Relaxed point defects in ScNi3As2 (C2/m)

Each is one defect in a periodic cell, named by the atoms that it adds and removes. Nearby atoms may have rearranged, and its site needn't be the most stable one. Unless it was free, the lattice is the bulk crystal's, which may come from another functional.

One interstitial Be atom (As24BeNi36Sc12), relaxed in r2SCAN with the lattice free:
73
Lattice="-7.5914 5.5925 -0.0552 -2.597 3.679 8.8963 10.1728 5.6205 -8.9198" pbc="T T T"
Sc 2.543 11.182 -8.893
Ni 7.405 7.426 -8.675
Ni 3.881 9.307 -7.161
As 1.443 9.328 -7.061
Sc 7.06 5.592 -6.237
Ni 2.336 7.449 -5.929
Ni 2.321 11.22 -5.916
Ni 4.873 7.469 -5.475
As 3.52 5.594 -4.871
As 3.522 9.32 -4.86
Ni 1.291 9.31 -4.505
As -0.94 9.297 -4.157
As 6.646 7.423 -4.104
Ni 5.292 5.548 -3.498
Ni -2.306 7.439 -3.541
Ni 5.309 9.285 -3.51
Ni 0.246 7.41 -3.105
Ni 0.245 11.178 -3.091
Sc 3.102 3.689 -2.675
Sc 3.104 7.438 -2.743
Sc 3.123 11.155 -2.728
As 1.133 9.299 -1.958
Ni -1.302 5.585 -1.854
As 1.134 5.569 -1.934
Ni -1.315 9.309 -1.865
As 1.148 12.965 -1.878
As 1.146 1.819 -1.78
Ni 6.271 7.363 -1.782
As 4.872 5.569 -1.229
As -2.655 7.457 -1.25
As 4.924 9.26 -1.242
Ni 2.755 5.597 -0.301
Ni -4.768 7.454 -0.266
Ni 2.784 9.268 -0.343
Sc 0.053 7.464 -0.118
Sc -0.035 11.143 -0.058
Sc 0.009 3.704 -0.035
Ni -2.851 5.566 0.154
Ni -2.829 9.329 0.18
Ni 4.798 7.425 0.265
As -4.958 9.33 1.136
As 2.683 11.133 1.145
As -4.946 5.556 1.15
As 2.659 7.442 1.172
As -1.132 5.615 1.663
Ni 1.307 9.344 1.699
Ni 1.309 5.581 1.786
Ni -6.285 7.422 1.764
As -1.178 9.327 1.777
As -1.141 1.848 1.871
Sc -3.165 3.723 2.546
Sc -3.253 7.468 2.481
Sc -3.138 11.142 2.621
Ni -0.058 7.525 2.67
Ni -0.238 3.758 2.873
Ni -5.316 5.554 3.438
Ni 2.289 7.399 3.437
Ni -5.35 9.3 3.414
Ni -1.477 6.16 3.941
As 0.821 5.554 4.115
As -6.652 7.427 4.06
Ni -1.329 9.093 4.32
Ni -1.283 2.036 4.515
Be -1.313 4.233 4.636
As -3.546 9.248 4.742
As -3.486 5.53 4.762
Ni -4.862 7.389 5.394
Ni -2.37 7.343 5.956
Ni -2.484 3.598 6.191
Sc -6.936 9.214 6.364
Ni -3.898 5.512 7.071
As -5.228 7.355 7.673
Ni -7.365 7.353 8.623
